Relaxed point defects in AsCaLi (F-43m)

Each is one defect in a periodic cell, named by the atoms that it adds and removes. Nearby atoms may have rearranged, and its site needn't be the most stable one. Unless it was free, the lattice is the bulk crystal's, which may come from another functional.

One Li vacancy (As16Ca16Li15, charge -1), loosely relaxed in r2SCAN:
47
Lattice="-6.2696 6.2696 -6.2696 6.2696 6.2696 -6.2696 -6.2696 -6.2696 -6.2696" pbc="T T T"
Li -4.753 4.742 -14.146
Ca -6.248 3.153 -12.556
As -6.255 6.281 -12.555
As -6.283 0.016 -12.527
As -3.123 3.117 -12.525
Ca -3.118 6.257 -12.529
Ca -9.59 0.198 -12.352
Ca 0.187 2.939 -12.351
Li -4.702 1.566 -10.97
Li -1.531 4.662 -11.029
Li -4.702 7.835 -10.975
Li -1.534 -1.529 -10.927
Ca 0.192 0.192 -9.606
Ca -9.598 2.938 -9.601
As -9.344 -0.06 -9.351
Ca -6.253 -0.024 -9.391
As -3.121 0.014 -9.425
As -6.284 3.118 -9.423
Ca -3.153 3.153 -9.39
Ca -6.282 6.25 -9.425
As -3.15 6.285 -9.394
Ca -0.018 6.282 -9.394
As 0.014 9.419 -9.42
As -0.063 3.194 -9.348
Li -1.529 1.515 -7.883
Li -7.871 1.617 -7.882
Li 1.615 4.664 -7.877
Li -7.801 -4.652 -7.805
Li -4.754 -1.602 -7.798
Li -4.648 4.737 -7.798
Li -1.598 7.793 -7.804
As -3.07 -3.07 -6.338
As -6.255 -0.011 -6.259
Ca -3.119 0.02 -6.286
Ca -6.284 3.115 -6.286
As -3.149 3.146 -6.259
Ca -0.015 3.145 -6.257
As 3.12 3.123 -6.286
As -6.334 6.203 -6.339
Ca 3.114 6.254 -6.293
Li -1.608 4.741 -4.76
Li -1.607 -1.607 -4.654
Li -4.702 1.567 -4.701
As -3.149 -0.014 -3.15
Ca 3.147 3.151 -3.155
Ca -3.119 3.121 -3.122
As 0.018 3.117 -3.127

One Ca vacancy (As16Ca15Li16, charge -2), relaxed in r2SCAN:
47
Lattice="-6.2696 6.2696 -6.2696 6.2696 6.2696 -6.2696 -6.2696 -6.2696 -6.2696" pbc="T T T"
Li -2.138 8.396 -14.67
Li -7.83 1.566 -14.066
Li -4.705 4.746 -14.109
Ca -2.97 6.343 -12.616
As -6.179 6.357 -12.633
Ca -9.569 0.075 -12.471
As -6.36 0.087 -12.457
As -3.134 3.134 -12.54
Ca -6.343 3.307 -12.468
Li -7.834 -1.524 -10.979
Li -4.749 1.567 -10.979
Li -1.52 4.704 -10.979
Li -10.4 2.129 -10.412
Ca 0.073 0.074 -9.582
Ca -6.343 6.194 -9.581
As -9.406 -0.047 -9.41
As -3.134 0.005 -9.409
As -6.227 3.132 -9.408
Ca -3.136 3.136 -9.409
As -0.043 3.131 -9.411
As -3.133 6.266 -9.41
As 0 9.405 -9.41
Ca -6.344 0.073 -9.239
Ca 0.073 6.194 -9.238
Li 2.139 4.138 -8.403
Li -4.705 -1.561 -7.796
Li -1.521 1.567 -7.839
Li -4.749 4.708 -7.84
As 6.177 6.18 -6.361
As -3.134 -3.133 -6.32
Ca -6.342 2.963 -6.35
As -3.136 3.136 -6.279
Ca 0.074 3.305 -6.349
Ca 2.968 6.197 -6.348
Ca -6.194 -3.307 -6.201
As -6.177 -0.088 -6.185
Ca -2.966 -0.073 -6.199
As 3.137 3.136 -6.226
Li 4.704 4.705 -4.75
Li -4.705 1.524 -4.71
Li 1.563 1.567 -4.749
Li -2.143 -2.135 -4.137
As -3.137 0.047 -3.139
Ca -3.134 3.134 -3.138
As 0 3.136 -3.139
Ca 3.134 3.135 -3.137
Li -1.561 1.523 -1.57

One Ca vacancy (As16Ca15Li16, charge -3, atomic moments summing to 0.4 μB), relaxed in r2SCAN:
47
Lattice="-6.2696 6.2696 -6.2696 6.2696 6.2696 -6.2696 -6.2696 -6.2696 -6.2696" pbc="T T T"
Li -7.829 1.56 -14.075
Li -4.71 4.74 -14.104
Ca -2.951 6.379 -12.653
As -9.404 3.133 -12.63
As -3.136 3.136 -12.541
Ca -9.588 0.108 -12.434
As -6.376 0.106 -12.438
Ca 0.099 2.948 -12.439
Ca -6.368 3.321 -12.44
Li -7.828 -1.531 -10.983
Li -4.736 1.557 -10.984
Li -1.533 4.711 -10.985
Li 2.2 2.207 -10.336
Li -8.47 4.062 -10.336
Ca 0.099 0.104 -9.596
Ca -6.369 6.164 -9.595
As -9.403 -0.086 -9.409
As -3.135 -0.001 -9.407
As -6.179 3.136 -9.412
Ca -3.134 3.134 -9.408
As -0.09 3.136 -9.409
As -3.136 6.266 -9.408
As 0 9.404 -9.408
Ca -6.368 0.104 -9.222
Ca 0.098 6.165 -9.224
Li -8.469 2.208 -8.481
Li 2.2 4.062 -8.482
Li -4.71 -1.56 -7.804
Li -1.533 1.559 -7.833
Li -4.736 4.71 -7.832
As 0.107 0.107 -6.379
Ca -6.369 2.949 -6.378
Ca 0.099 3.321 -6.379
Ca 2.953 6.16 -6.382
As -3.133 3.135 -6.275
As -6.162 -0.107 -6.167
Ca -2.952 -0.109 -6.165
As 3.134 3.134 -6.187
Li -4.71 1.533 -4.714
Li 1.561 1.561 -4.741
Li 4.711 4.71 -4.742
As -3.134 0.087 -3.141
Ca -3.136 3.136 -3.138
As 0 3.134 -3.14
Ca 3.136 3.136 -3.139
Li -1.56 1.533 -1.564
As -0.107 -0.107 -0.114

One interstitial As atom (As17Ca16Li16, charge -1), loosely relaxed in r2SCAN:
49
Lattice="-6.2696 6.2696 -6.2696 6.2696 6.2696 -6.2696 -6.2696 -6.2696 -6.2696" pbc="T T T"
Ca -6.275 5.929 -15.743
As -3.18 6.254 -15.717
Li -7.895 1.697 -14.059
Li -4.622 4.767 -14.027
As -9.447 3.091 -12.554
As -3.185 3.134 -12.64
Ca -2.871 6.239 -12.579
As -6.192 6.277 -12.615
Ca -6.279 3.219 -12.498
As -6.307 0.108 -12.43
Ca -2.962 0.131 -12.411
Li -10.92 1.239 -11.302
Li -4.618 7.695 -11.111
Li -1.63 10.773 -11.07
Li -4.75 1.554 -10.984
Li -1.3 4.557 -10.904
Li -7.891 -1.517 -10.841
Li -8.122 4.303 -10.636
As -0.379 2.241 -10.297
Ca -6.276 6.165 -9.552
As -3.188 6.301 -9.475
As -3.184 -0.1 -9.405
As -6.2 3.1 -9.439
Ca -3.122 3.102 -9.443
Ca 2.237 3.114 -9.433
As 3.089 6.217 -9.424
Ca -0.023 6.542 -9.406
As -0.053 9.371 -9.436
Ca 2.99 9.375 -9.442
Ca -6.278 0.042 -9.317
As -0.391 3.96 -8.576
Li -8.127 1.905 -8.241
Li -1.308 1.629 -7.988
Li -4.754 4.634 -7.899
Li -4.62 -1.491 -7.771
Li 1.594 4.973 -7.554
Ca -6.278 -3.202 -6.61
Ca -2.981 6.065 -6.472
Ca -6.281 2.983 -6.372
As -6.291 6.094 -6.444
As -6.19 -0.078 -6.259
Ca -2.876 -0.04 -6.298
As 3.089 3.112 -6.32
As -3.19 3.064 -6.237
Ca -0.032 3.119 -5.997
Li -4.62 1.43 -4.84
As -0.054 3.103 -3.17
Ca 2.989 3.098 -3.167
Li -1.629 1.469 -1.77

One interstitial As atom (As17Ca16Li16, charge -3), loosely relaxed in r2SCAN:
49
Lattice="-6.2696 6.2696 -6.2696 6.2696 6.2696 -6.2696 -6.2696 -6.2696 -6.2696" pbc="T T T"
Ca -9.394 3.135 -15.664
As -3.176 6.306 -15.713
Ca -6.309 6.128 -15.566
Li -4.736 4.777 -14.187
Li -7.844 1.562 -14.027
Li -1.553 1.555 -14.016
As -3.281 3.365 -12.788
Ca -9.543 0.035 -12.509
As -6.23 0.044 -12.492
As -9.446 3.089 -12.5
Ca -6.144 3.096 -12.513
Ca -3.11 6.258 -12.547
As -0.025 6.284 -12.53
As -3.111 9.391 -12.527
Li -7.842 -1.487 -10.983
Li -1.561 -1.435 -10.976
Li -7.846 4.619 -10.982
Li -1.543 4.571 -10.953
Li -4.312 1.566 -10.948
As -1.545 1.558 -10.905
Li 1.147 1.575 -10.946
Ca -9.388 -3.125 -9.408
Ca -6.152 0.01 -9.427
As -6.231 3.093 -9.448
Ca 3.007 3.125 -9.424
Ca -6.277 6.242 -9.418
As -3.115 6.286 -9.424
Ca 0.001 6.279 -9.385
As -0.018 9.383 -9.421
Ca -3.082 3.249 -9.31
As -3.313 -0.28 -9.161
As 0.173 3.42 -9.143
Li -1.558 1.566 -8.035
Li -7.843 1.566 -7.926
Li -4.65 4.614 -7.929
Li -4.764 -1.676 -7.736
Li 1.629 4.817 -7.727
As -6.125 6.024 -6.539
Ca -6.343 -3.058 -6.364
Ca -3.117 -0.008 -6.292
As -0.015 0.007 -6.261
Ca -6.286 3.135 -6.292
As -3.115 3.12 -6.265
Ca -0.02 3.144 -6.288
Ca 3.208 6.203 -6.347
Li -4.697 1.564 -4.712
Li 1.567 1.57 -4.71
As -3.102 0.02 -3.154
As -0.024 3.116 -3.161

As in place of one Li atom (As17Ca16Li15, charge -2), relaxed in r2SCAN:
48
Lattice="-6.2696 6.2696 -6.2696 6.2696 6.2696 -6.2696 -6.2696 -6.2696 -6.2696" pbc="T T T"
Ca -9.145 3.185 -15.685
As -6.134 3.19 -15.633
As -3.029 6.161 -15.556
Ca -6.341 6.195 -15.308
Li -4.52 4.671 -14.058
Li -7.959 1.403 -13.797
Ca -2.959 6.396 -12.551
Ca -10.07 0.015 -12.536
Ca -3.086 0.044 -12.5
As -3.111 3.238 -12.494
Ca -6.286 3.295 -12.478
As -6.116 6.409 -12.526
As -6.199 0.151 -12.391
As -3.064 9.425 -12.427
As -0.155 0.957 -11.585
Li -7.965 -1.251 -11.142
Li -1.216 11.069 -11.112
Li -4.723 1.585 -10.951
Li -4.585 7.943 -10.915
Li -1.464 4.959 -10.73
Li -8.245 4.278 -10.399
Ca 2.1 2.257 -10.287
Ca -6.195 6.204 -9.723
Ca -2.952 3.021 -9.52
As -6.188 3.079 -9.46
Ca -9.146 -3.142 -9.359
As -6.135 -3.091 -9.351
As -3.11 0.047 -9.303
As -3.099 6.333 -9.339
Ca -6.29 0.063 -9.244
As -0.121 3.438 -9.102
Ca 0.202 6.402 -9.084
Li -8.246 2.145 -8.261
Li 2.156 4.388 -8.152
Li -4.564 4.47 -8.063
Li -4.519 -1.518 -7.871
Li -1.463 1.812 -7.58
As -6.507 5.503 -7.038
As -3.027 -3.016 -6.384
Ca -6.346 -2.769 -6.35
Ca -6.201 2.819 -6.33
As -3.099 3.202 -6.208
As -6.116 0.014 -6.131
Ca -2.958 -0.011 -6.148
Ca 0.201 3.46 -6.138
Li -4.582 1.624 -4.602
As -3.064 0.112 -3.118
Li -1.215 1.425 -1.482

As in place of one Li atom (As17Ca16Li15, charge -3, atomic moments summing to 0.4 μB), relaxed in r2SCAN:
48
Lattice="-6.2696 6.2696 -6.2696 6.2696 6.2696 -6.2696 -6.2696 -6.2696 -6.2696" pbc="T T T"
Ca -9.154 3.217 -15.665
As -6.14 3.192 -15.608
As -3.044 6.146 -15.563
Li -4.535 4.693 -14.035
Li -7.949 1.424 -13.828
Ca -0.11 3.495 -12.614
Ca -2.93 6.447 -12.579
Ca -10.061 0.011 -12.542
Ca -3.092 0.008 -12.537
As -3.122 3.26 -12.482
As -6.232 0.178 -12.365
Ca -6.316 3.317 -12.442
As -3.041 9.439 -12.361
As -0.197 0.911 -11.631
Li -7.955 -1.28 -11.121
Li -1.19 11.024 -11.139
Li -4.707 1.575 -10.963
Li -4.585 7.951 -10.883
Li -1.472 4.985 -10.708
Ca 2.038 2.221 -10.321
Li -8.355 4.161 -10.239
Ca -6.203 6.145 -9.769
Ca -2.961 3.014 -9.528
As -6.113 3.083 -9.457
Ca -9.153 -3.123 -9.326
As -6.139 -3.067 -9.349
As -3.121 0.059 -9.282
As -3.105 6.347 -9.333
Ca -6.318 0.098 -9.223
As -0.147 3.438 -9.103
Ca -0.107 -0.072 -9.047
Ca 0.261 6.377 -9.045
Li -8.355 2.302 -8.379
Li 2.328 4.246 -8.295
Li -4.524 4.475 -8.06
Li -4.535 -1.494 -7.847
Li -1.472 1.833 -7.557
As -6.497 5.462 -7.079
As -3.043 -3.022 -6.397
Ca -6.207 2.773 -6.39
As 0.182 0.182 -6.285
As -3.105 3.209 -6.193
Ca 0.258 3.499 -6.163
As -6.088 -0.013 -6.09
Ca -2.928 -0.039 -6.095
Li -4.582 1.658 -4.591
As -3.039 0.18 -3.103
Li -1.186 1.401 -1.522

As in place of one Ca atom (As17Ca15Li16, charge +1), loosely relaxed in r2SCAN:
48
Lattice="-6.2696 6.2696 -6.2696 6.2696 6.2696 -6.2696 -6.2696 -6.2696 -6.2696" pbc="T T T"
As -6.266 3.195 -15.65
Li -4.772 4.803 -14.132
Li -1.695 1.536 -14.034
Li -1.8 7.96 -14.027
Ca -6.248 3.228 -12.576
As -3.184 3.195 -12.564
Ca -9.611 0.038 -12.508
As -6.366 0.093 -12.451
Ca -0.15 3.037 -12.459
As -9.328 3.053 -12.49
As -0.023 6.269 -12.498
Ca -3.203 6.256 -12.384
As -3.142 9.379 -12.429
Ca -0.055 9.391 -12.399
Li -1.686 -1.499 -10.997
Li -4.646 1.533 -11.027
Li -1.524 4.834 -10.899
Li 1.45 7.813 -10.884
Li 1.724 2.072 -10.502
As -8.526 2.441 -10.076
As -9.324 0.056 -9.492
Ca -0.137 0.097 -9.52
As -6.253 3.05 -9.491
As -3.178 -0.019 -9.354
Ca -3.083 3.138 -9.407
As -0.138 3.15 -9.4
As -3.225 6.259 -9.354
Ca -3.12 9.378 -9.43
As -6.267 -3.103 -9.35
Ca -6.232 -0.033 -9.329
Ca 0.179 6.098 -9.164
Li 2.509 3.899 -8.628
Li -4.798 4.732 -7.817
Li -1.548 7.761 -7.834
Li -4.767 -1.582 -7.737
Li -1.527 1.639 -7.724
Ca 0.168 3.38 -6.451
Ca 2.898 6.085 -6.445
As -0.022 0.053 -6.279
Ca -3.184 0.153 -6.282
As -3.217 3.19 -6.287
As 6.139 6.226 -6.32
Li -1.549 4.712 -4.779
Li 1.446 1.672 -4.732
Li -1.835 -1.516 -4.541
As -3.142 0.116 -3.156
Ca -0.06 0.146 -3.163
Ca -3.119 3.111 -3.165

As in place of one Ca atom (As17Ca15Li16, charge -1), loosely relaxed in r2SCAN:
48
Lattice="-6.2696 6.2696 -6.2696 6.2696 6.2696 -6.2696 -6.2696 -6.2696 -6.2696" pbc="T T T"
Ca -6.19 6.292 -15.753
As -6.256 3.155 -15.687
Li -7.756 1.623 -14.07
Li -4.694 4.654 -14.03
Ca -2.944 6.387 -12.675
As -6.2 6.324 -12.599
As -6.26 0.039 -12.524
Ca -3.103 0.083 -12.479
As -3.07 3.17 -12.534
Ca -6.483 3.378 -12.364
Li -4.768 1.622 -11.068
Li -7.731 -1.563 -10.97
Li -1.52 4.759 -11.038
Li -1.457 10.973 -10.975
Li -4.688 7.756 -10.935
Li -10.452 1.847 -10.845
As -9.332 -0.133 -9.48
As -3.105 0.012 -9.418
As -6.15 3.142 -9.418
Ca -3.182 3.18 -9.447
As -0.136 3.169 -9.425
As -3.078 6.267 -9.443
Ca 0.053 6.347 -9.35
As 3.128 6.41 -9.405
Ca -3.138 9.395 -9.396
Ca -6.245 0.083 -9.271
Li -8.206 2.219 -8.559
As 1.998 2.256 -8.47
Li 1.973 4.657 -8.069
Li -1.617 1.572 -7.864
Li -4.769 4.794 -7.898
Li -4.629 -1.512 -7.821
As -3.134 -3.129 -6.392
Ca -6.26 2.991 -6.382
Ca -6.187 -3.222 -6.322
As -3.111 3.138 -6.292
Ca 0.037 3.194 -6.275
As -6.268 6.238 -6.322
Ca -3.123 6.206 -6.341
As -6.141 -0.056 -6.218
Ca -2.926 -0.101 -6.157
As 3.175 3.203 -6.165
Li -4.636 1.568 -4.76
Li -2.745 -2.28 -3.935
Ca -0.211 -0.164 -3.374
Ca -3.131 3.13 -3.132
As 0.024 3.137 -3.15
Li -1.487 1.548 -1.624

As in place of one Ca atom (As17Ca15Li16, charge -3), loosely relaxed in r2SCAN:
48
Lattice="-6.2696 6.2696 -6.2696 6.2696 6.2696 -6.2696 -6.2696 -6.2696 -6.2696" pbc="T T T"
Ca -5.837 6.544 -15.903
Ca -9.313 3.182 -15.671
As -6.221 3.212 -15.648
Li -2.762 8.416 -14.705
Li -4.655 4.756 -14.164
Li -1.604 1.544 -13.877
As -9.281 3.118 -12.712
Ca -6.407 3.562 -12.562
As -3.364 3.128 -12.526
Ca -3.025 6.398 -12.546
As -6.577 0.087 -12.444
Ca -0.113 9.071 -12.394
As 0.119 6.065 -12.306
As -2.994 9.439 -12.316
Li -1.723 4.562 -11.136
Li -1.57 -1.344 -10.951
Li -5.07 1.569 -10.974
Li -8.107 1.632 -10.906
Li 1.568 7.791 -10.758
As -0.695 2.861 -9.71
As -3.243 6.241 -9.458
As -9.263 -0.186 -9.414
As -3.368 0.006 -9.42
As -6.542 3.124 -9.408
Ca -3.454 3.143 -9.415
Ca -9.313 -3.134 -9.331
As -6.227 -3.121 -9.321
Ca 0.119 5.855 -9.267
Ca -6.391 -0.023 -8.971
As 1.516 3.466 -8.935
Li -1.736 1.397 -8.017
Li -5.087 4.633 -7.892
Li 4.52 4.634 -7.9
Li -1.471 7.81 -7.874
Li -4.638 -1.622 -7.781
Ca 0.034 3.254 -6.631
As 0.103 0.225 -6.47
Ca 2.578 6.112 -6.376
As 6.13 6.133 -6.398
Ca -3.387 6.164 -6.375
As -3.241 3.08 -6.3
Ca -5.887 -3.374 -6.06
Ca -3.007 -0.009 -6.135
Li 1.556 1.784 -4.757
Li -1.483 4.674 -4.704
Li -2.84 -2.178 -4.089
Ca -0.117 0.132 -3.463
As -3.011 0.215 -3.096

As in place of one Ca atom (As17Ca15Li16, charge -2, atomic moments summing to 0.5 μB), relaxed in r2SCAN:
48
Lattice="-6.2696 6.2696 -6.2696 6.2696 6.2696 -6.2696 -6.2696 -6.2696 -6.2696" pbc="T T T"
Ca -5.878 6.504 -15.964
Ca -9.364 3.165 -15.675
As -6.266 3.18 -15.668
Li -2.521 8.391 -14.721
Li -4.697 4.741 -14.181
Li -1.718 1.43 -13.912
As -9.392 3.104 -12.674
Ca -6.451 3.544 -12.562
Ca -3.006 6.308 -12.592
As -3.282 3.132 -12.525
Ca -0.045 9.076 -12.474
As -6.611 0.144 -12.413
As -2.974 9.354 -12.366
As 0.12 6.075 -12.331
Li -7.857 -1.471 -10.951
Li -1.56 -1.393 -10.978
Li -5.03 1.615 -11
Li -1.63 4.659 -11.013
Li -8.116 1.636 -10.921
Li 1.544 7.774 -10.794
As -0.431 2.989 -9.575
As -3.32 -0.005 -9.452
As -3.24 6.248 -9.469
Ca -9.323 -3.128 -9.356
As -6.266 -3.117 -9.412
As -9.307 -0.147 -9.412
As -6.509 3.125 -9.423
Ca -3.338 3.12 -9.446
Ca 0.167 5.926 -9.169
Ca -6.355 -0.012 -9.02
As 1.768 3.593 -8.409
Li -1.657 1.38 -8.056
Li -5.036 4.653 -7.961
Li 4.525 4.638 -7.943
Li -1.537 7.815 -7.868
Li -4.664 -1.628 -7.771
As 0.09 0.2 -6.487
Ca -0.198 3.269 -6.45
As 6.092 6.107 -6.439
Ca -3.454 6.235 -6.386
As -3.255 3.099 -6.315
Ca 2.519 6.019 -6.332
Ca -6.088 -3.379 -6.17
Ca -3.015 -0.027 -6.172
Li 1.569 1.719 -4.825
Li -2.885 -2.213 -4.047
Ca -0.121 0.111 -3.506
As -3.052 0.199 -3.155

Li in place of one As atom (As15Ca16Li17, charge +4), relaxed in r2SCAN:
48
Lattice="-6.2696 6.2696 -6.2696 6.2696 6.2696 -6.2696 -6.2696 -6.2696 -6.2696" pbc="T T T"
As -6.225 3.185 -15.654
As -3.174 6.261 -15.711
Ca -9.453 3.084 -15.544
Li -1.68 1.721 -14.217
Li -7.755 1.657 -14.132
Li -4.622 4.681 -14.028
Ca -3.045 6.278 -12.559
As -6.252 0.059 -12.48
Ca -6.286 3.219 -12.525
As -3.086 3.155 -12.494
Ca -3.403 0.167 -12.374
Ca 0.155 9.131 -12.377
Li -11.056 1.478 -11.061
Li -7.755 -1.592 -10.882
Li -1.587 4.774 -10.892
Li -1.677 -1.675 -10.821
Li -4.826 1.739 -10.8
Li 1.729 7.702 -10.804
Ca -9.455 -3.002 -9.456
As -6.225 -3.114 -9.356
As -3.086 0.044 -9.384
Ca -3.02 3.103 -9.438
As -0.007 3.092 -9.446
As -3.112 6.314 -9.35
Ca -6.286 0.014 -9.319
As -6.299 3.26 -9.279
Ca 0.013 6.241 -9.31
Ca -0.017 -0.017 -9.114
Li -4.622 -1.491 -7.858
Li -7.862 1.722 -7.862
Li -7.924 4.612 -7.927
Li -4.571 4.608 -7.931
Li 1.738 4.68 -7.858
Li -1.589 1.649 -7.766
As -3.172 -3.171 -6.28
Ca -6.288 -2.846 -6.288
Ca -3.046 -0.02 -6.261
As 0.058 0.059 -6.262
Ca 0.012 3.229 -6.298
As 3.266 3.266 -6.3
Ca -2.835 6.253 -6.286
As -6.211 0.008 -6.211
As -3.112 3.189 -6.226
Li 1.729 1.733 -4.836
Li -1.59 -1.59 -4.548
Ca 0.156 0.162 -3.407
Ca -3.312 -3.311 -3.314
As -3.003 -0.031 -3.004

Li in place of one As atom (As15Ca16Li17, charge -2), relaxed in r2SCAN:
48
Lattice="-6.2696 6.2696 -6.2696 6.2696 6.2696 -6.2696 -6.2696 -6.2696 -6.2696" pbc="T T T"
Ca -3.23 3.219 -15.699
Ca -6.267 6.232 -15.694
As -3.154 6.279 -15.65
Li -4.735 4.745 -14.032
Ca -6.256 3.021 -12.591
As -3.114 3.147 -12.565
Ca -9.626 0.024 -12.478
As -6.279 0.002 -12.532
Ca -2.862 0.012 -12.484
Li -0.006 0.012 -12.513
Ca -3.118 6.277 -12.502
As -0.004 6.265 -12.538
As -3.12 9.375 -12.525
Li -7.825 4.622 -11.058
Li -4.62 1.548 -11.011
Li -1.529 4.688 -10.991
Li 1.535 7.818 -10.955
Li 1.547 1.792 -10.785
Li -1.559 10.731 -10.823
Ca -6.264 -0.023 -9.542
As -6.251 3.072 -9.472
Ca -6.272 6.249 -9.537
As -3.117 -0.025 -9.379
Ca -3.058 3.091 -9.419
As -3.15 6.244 -9.435
Ca -0.002 6.241 -9.38
Ca -3.215 -3.2 -9.277
As 0.017 3.227 -9.316
Ca 3.186 3.236 -9.275
As -0.027 9.307 -9.323
Li -4.708 4.624 -7.977
Li -7.815 1.461 -7.885
Li -4.735 -1.463 -7.833
Li -1.533 1.521 -7.819
Li -1.625 7.713 -7.791
Li 1.622 4.848 -7.726
Ca -6.268 -3.125 -6.354
As -3.157 -3.115 -6.261
As -0.006 -0.001 -6.291
Ca -6.273 3.061 -6.341
As -3.164 3.116 -6.294
Ca -0.007 3.197 -6.326
Ca -3.133 0.017 -6.235
Li 1.558 1.63 -4.764
Li -1.632 4.706 -4.772
As -3.13 0.018 -3.17
As -0.023 3.204 -3.22
Li -1.569 1.661 -1.776

Li in place of one As atom (As15Ca16Li17, charge +1, atomic moments summing to 0.3 μB), relaxed in r2SCAN:
48
Lattice="-6.2696 6.2696 -6.2696 6.2696 6.2696 -6.2696 -6.2696 -6.2696 -6.2696" pbc="T T T"
Ca -6.23 6.28 -15.561
Li -4.674 4.678 -14.071
Ca -9.304 0.021 -12.516
Li 0.005 0.079 -12.47
Ca -6.271 3.121 -12.544
As -3.118 3.111 -12.541
As -9.381 3.151 -12.549
As -6.266 6.266 -12.546
Ca -3.137 6.268 -12.541
As -3.147 9.39 -12.543
Li -1.591 4.722 -10.967
Li -4.693 7.836 -11
Li -4.708 1.599 -10.942
Li -10.827 1.661 -10.877
Ca -6.289 6.244 -9.525
Ca 3.067 9.447 -9.461
As -9.378 -0.008 -9.387
Ca -6.271 -0.004 -9.419
As -3.115 -0.001 -9.432
As -6.269 3.134 -9.405
Ca -3.079 3.092 -9.446
As -0.004 3.12 -9.42
Ca -9.324 3.188 -9.352
As -3.147 6.265 -9.397
Ca -0.004 6.261 -9.412
As -0.003 9.432 -9.442
Li -4.673 -1.533 -7.862
Li -7.854 1.519 -7.855
Li -4.615 4.624 -7.915
Li 1.54 4.653 -7.888
Li -1.558 7.866 -7.882
Li 4.571 7.895 -7.927
Li -1.589 1.571 -7.818
Ca -6.235 -3.022 -6.26
As -6.266 -0.006 -6.274
Ca -3.138 0 -6.271
Ca -6.285 3.015 -6.296
As -3.145 3.141 -6.275
Ca -0.005 3.129 -6.279
As -0.009 6.263 -6.277
Ca 2.98 6.251 -6.293
Li -1.587 -1.586 -4.752
Li -4.692 1.541 -4.704
Li -1.559 4.657 -4.671
Li 4.574 4.613 -4.644
As -3.15 -0.004 -3.154
As -0.003 3.097 -3.107
Ca 3.068 3.077 -3.093

Li in place of one As atom (As15Ca16Li17, charge -1, atomic moments summing to 0.3 μB), loosely relaxed in r2SCAN:
48
Lattice="-6.2696 6.2696 -6.2696 6.2696 6.2696 -6.2696 -6.2696 -6.2696 -6.2696" pbc="T T T"
Ca -3.208 3.197 -15.699
As -3.116 6.283 -15.647
Li -4.738 4.758 -14.088
Ca -6.26 3.096 -12.581
As -3.161 3.16 -12.562
Ca -9.454 0.014 -12.505
Ca -3.065 -0.005 -12.505
Ca -3.142 6.269 -12.515
As -3.167 9.369 -12.514
Li -4.692 1.575 -10.989
Li -7.812 4.677 -11.021
Li -1.549 4.696 -11.006
Li 1.54 7.852 -10.992
Li -1.671 10.808 -10.862
Li 1.686 1.732 -10.833
Ca -6.269 -0.012 -9.468
Ca -0.008 -0.009 -9.484
As -3.164 -0.023 -9.377
As -6.243 3.093 -9.448
Ca -3.063 3.077 -9.441
As 0.018 3.165 -9.38
Ca -6.269 6.244 -9.414
As -3.105 6.251 -9.444
Ca 0 6.262 -9.429
As -0.022 9.365 -9.378
Ca -3.228 -3.204 -9.301
Ca 3.234 3.234 -9.287
Li -4.596 4.629 -7.938
Li -4.731 -1.507 -7.807
Li -7.817 1.5 -7.835
Li -1.545 1.507 -7.829
Li 1.568 4.759 -7.808
Li -1.572 7.781 -7.835
Ca -6.276 -3.167 -6.302
As -3.119 -3.107 -6.256
As -6.275 -0.005 -6.275
As -0.005 -0.004 -6.28
As -3.112 3.104 -6.293
Ca -0.009 3.143 -6.308
Ca -6.275 3.154 -6.321
Li -6.261 6.256 -6.274
As -0.001 6.26 -6.281
Ca -3.137 0.012 -6.241
Li 1.539 1.576 -4.726
Li -1.582 4.68 -4.732
As -3.167 0.026 -3.175
As -0.023 3.159 -3.17
Li -1.655 1.623 -1.677

Li in place of one Ca atom (As16Ca15Li17, charge -1), loosely relaxed in r2SCAN:
48
Lattice="-6.2696 6.2696 -6.2696 6.2696 6.2696 -6.2696 -6.2696 -6.2696 -6.2696" pbc="T T T"
Ca -9.38 3.146 -15.613
As -6.303 3.177 -15.643
Li -2.37 8.397 -14.577
Li -4.693 4.87 -14.207
Ca -6.368 3.495 -12.636
Ca -3.491 0.079 -12.467
As -9.446 3.081 -12.519
As -3.259 3.203 -12.525
Ca -3.049 6.341 -12.518
As -6.458 0.13 -12.415
Ca -0.086 2.966 -12.422
Ca -0.092 9.067 -12.44
As 0.075 6.109 -12.334
Li -7.973 1.595 -10.948
Li -5.043 1.655 -10.879
Li -1.622 4.755 -10.878
Li 1.548 7.799 -10.811
Li 1.98 2.309 -10.24
Ca -0.077 0.119 -9.579
As -9.446 0.026 -9.466
Ca -9.381 -3.069 -9.405
As -6.306 -3.102 -9.376
As -6.517 3.149 -9.392
As -0.264 3.089 -9.45
Ca -3.256 3.157 -9.388
As -3.275 6.268 -9.396
As -3.259 0.019 -9.338
Ca 0.253 5.978 -9.181
Ca -6.371 -0.091 -9.038
Li -5.054 4.641 -7.897
Li 4.449 4.676 -7.866
Li -1.621 1.659 -7.796
Li -1.58 7.713 -7.812
Li 4.632 7.774 -7.835
Li -4.697 -1.667 -7.671
Ca 0.242 3.36 -6.551
As 0.072 0.205 -6.429
As 5.991 6.154 -6.39
As -3.269 3.148 -6.275
Ca -3.582 6.249 -6.306
Ca -3.051 0.028 -6.203
As 3.165 3.168 -6.158
Li -1.588 4.75 -4.827
Li 4.629 4.71 -4.775
Li 1.557 1.727 -4.742
Li -2.357 -2.03 -4.154
Ca -0.086 0.101 -3.47
As -3.091 0.12 -3.111
